Relaxed structures: P43212 Cu2S(101) on Fd-3m Ge(100)

1 cell of Cu2S(101) on 3 of Ge(100), with [010] along [011]; the film is strained by +1.7% and +0.8% in the plane and −1.9% along its normal. The learned potential PET-MAD placed the film on the substrate, for up to three pairs of terminations. DFT then relaxed up to 6 Å on each side of the interface, with the rest of the substrate held and the rest of the film rigid, and the same atoms of each slab alone.

The interface (48 Cu, 48 Ge, 6 H and 24 S atoms), relaxed in r2SCAN+rVV10:
126
Lattice="4.0008 0 0 0 12.0024 0 0 0 60.48" pbc="T T F"
H 1.194 2.016 7.807
H 2.812 2.007 7.812
H 1.194 6.016 7.807
H 2.812 6.008 7.812
H 1.194 10.017 7.807
H 2.812 10.009 7.812
Ge 0.005 2.009 8.751
Ge 0.005 6.01 8.751
Ge 0.005 10.011 8.751
Ge 0.003 0.008 10.129
Ge 0.003 4.009 10.129
Ge 0.003 8.01 10.129
Ge 2.004 0.005 11.538
Ge 2.004 4.005 11.538
Ge 2.004 8.006 11.538
Ge 2.001 2.004 12.959
Ge 2.001 6.005 12.959
Ge 2.001 10.006 12.959
Ge 0 2 14.375
Ge 0 6.001 14.375
Ge 0 10.002 14.375
Ge 0 0 15.79
Ge 0 4.001 15.79
Ge 0 8.002 15.79
Ge 2 0 17.204
Ge 2 4.001 17.204
Ge 2 8.002 17.204
Ge 2 2 18.619
Ge 2 6.001 18.619
Ge 2 10.002 18.619
Ge 0 2 20.033
Ge 0 6.001 20.033
Ge 0 10.002 20.033
Ge 0 0 21.448
Ge 0 4.001 21.448
Ge 0 8.002 21.448
Ge 2 0 22.862
Ge 2 4.001 22.862
Ge 2 8.002 22.862
Ge 2 2 24.277
Ge 2 6.001 24.277
Ge 2 10.002 24.277
Ge 3.998 1.972 25.693
Ge 3.986 6.026 25.684
Ge 0.009 10.017 25.715
Ge 3.924 3.997 27.045
Ge 3.971 8.013 27.118
Ge 0.103 0.015 27.182
Ge 1.903 4.022 28.452
Ge 1.965 8.056 28.535
Ge 2.123 11.869 28.651
Ge 2.006 6 29.849
Ge 1.852 2.041 29.875
Ge 1.816 9.922 30.138
Cu 0.017 5.6 31.225
S 3.364 3.252 31.54
Cu 3.834 9.843 31.515
Cu 2.083 6.798 32.124
Cu 1.305 2.363 32.164
S 0.125 7.726 32.682
Cu 2.576 4.436 33.247
S 2.607 10.946 33.152
Cu 0.587 11.964 33.484
Cu 1.175 9.382 34.009
Cu 0.708 6.027 34.139
S 1.166 2.042 34.377
Cu 3.179 1.33 35.122
S 2.664 5.485 35.222
Cu 3.135 10.59 35.319
Cu 0.173 3.763 35.513
Cu 2.347 7.735 35.715
S 0.377 8.77 36.095
S 2.567 0.072 36.987
Cu 0.584 1.154 37.286
Cu 1.903 5.155 37.354
Cu 1.242 10.304 37.512
S 0.565 3.372 37.836
Cu 0.557 7.386 37.919
Cu 2.552 2.712 38.763
S 2.569 6.755 38.85
Cu 3.246 11.827 39.185
Cu 3.88 4.954 39.336
Cu 2.579 8.976 39.411
S 0.565 10.054 39.711
S 2.567 1.429 40.652
Cu 0.584 2.51 40.95
Cu 1.903 6.512 41.019
Cu 1.242 11.66 41.177
S 0.565 4.729 41.5
Cu 0.557 8.743 41.584
Cu 2.552 4.069 42.427
S 2.569 8.112 42.515
Cu 3.246 1.181 42.85
Cu 3.88 6.311 43.001
Cu 2.579 10.332 43.076
S 0.565 11.41 43.376
S 2.567 2.785 44.317
Cu 0.584 3.867 44.615
Cu 1.903 7.869 44.684
Cu 1.242 1.015 44.842
S 0.565 6.085 45.165
Cu 0.557 10.1 45.248
Cu 2.552 5.425 46.092
S 2.569 9.468 46.18
Cu 3.246 2.538 46.515
Cu 3.88 7.667 46.666
Cu 2.579 11.689 46.741
S 0.565 0.765 47.041
S 2.241 4.056 47.88
Cu 0.219 5.227 48.09
Cu 2.223 9.286 48.488
Cu 0.871 2.293 48.752
S 0.864 7.385 48.757
Cu 1.151 11.627 48.941
Cu 2.864 6.698 49.797
S 3.116 11.042 49.787
Cu 3.093 3.794 49.936
Cu 0.09 8.927 50.241
Cu 2.519 1.218 50.482
S 0.529 2.11 50.985
Cu 2.014 10.01 51.311
Cu 1.024 4.217 51.43
Cu 0.902 6.703 51.533
S 2.885 5.41 51.73
Cu 2.906 7.88 52.33
S 0.899 8.783 52.704

The strained slab of P43212 Cu2S(101) alone (48 Cu and 24 S atoms), relaxed in r2SCAN+rVV10:
72
Lattice="4.0008 0 0 0 12.0024 0 0 0 34.56" pbc="T T F"
S 2.881 4.097 6.58
Cu 0.889 4.987 6.975
S 0.857 7.503 7.533
Cu 2.879 6.169 7.76
Cu 2.998 8.68 7.85
Cu 3.989 2.893 7.996
S 2.458 10.78 8.306
Cu 0.446 11.663 8.823
Cu 2.041 3.984 9.083
Cu 1.053 9.083 9.352
S 1.065 1.842 9.517
Cu 0.836 6.23 9.476
Cu 3.104 1.235 10.361
S 2.842 5.524 10.537
Cu 2.834 10.572 10.545
Cu 0.127 3.591 10.8
Cu 2.199 7.686 11.198
S 0.223 8.826 11.42
S 2.545 0.108 12.264
Cu 0.562 1.189 12.562
Cu 1.881 5.191 12.631
Cu 1.22 10.34 12.789
S 0.543 3.408 13.112
Cu 0.535 7.422 13.195
Cu 2.53 2.748 14.039
S 2.547 6.791 14.127
Cu 3.224 11.863 14.462
Cu 3.857 4.99 14.613
Cu 2.557 9.011 14.688
S 0.543 10.09 14.988
S 2.545 1.465 15.929
Cu 0.562 2.546 16.227
Cu 1.881 6.548 16.296
Cu 1.22 11.696 16.453
S 0.543 4.765 16.777
Cu 0.535 8.779 16.86
Cu 2.53 4.104 17.704
S 2.547 8.148 17.792
Cu 3.224 1.217 18.126
Cu 3.857 6.346 18.277
Cu 2.557 10.368 18.353
S 0.543 11.446 18.653
S 2.545 2.821 19.593
Cu 0.562 3.903 19.892
Cu 1.881 7.904 19.96
Cu 1.22 1.05 20.118
S 0.543 6.121 20.442
Cu 0.535 10.135 20.525
Cu 2.53 5.461 21.369
S 2.547 9.504 21.457
Cu 3.224 2.574 21.791
Cu 3.857 7.703 21.942
Cu 2.557 11.725 22.018
S 0.543 0.8 22.317
S 2.219 4.091 23.157
Cu 0.197 5.263 23.366
Cu 2.2 9.322 23.765
Cu 0.849 2.329 24.029
S 0.842 7.421 24.034
Cu 1.129 11.663 24.218
Cu 2.841 6.734 25.074
S 3.094 11.078 25.064
Cu 3.071 3.83 25.213
Cu 0.068 8.962 25.517
Cu 2.497 1.254 25.759
S 0.507 2.146 26.262
Cu 1.992 10.046 26.588
Cu 1.002 4.253 26.707
Cu 0.88 6.739 26.809
S 2.862 5.446 27.006
Cu 2.884 7.916 27.607
S 0.877 8.819 27.98
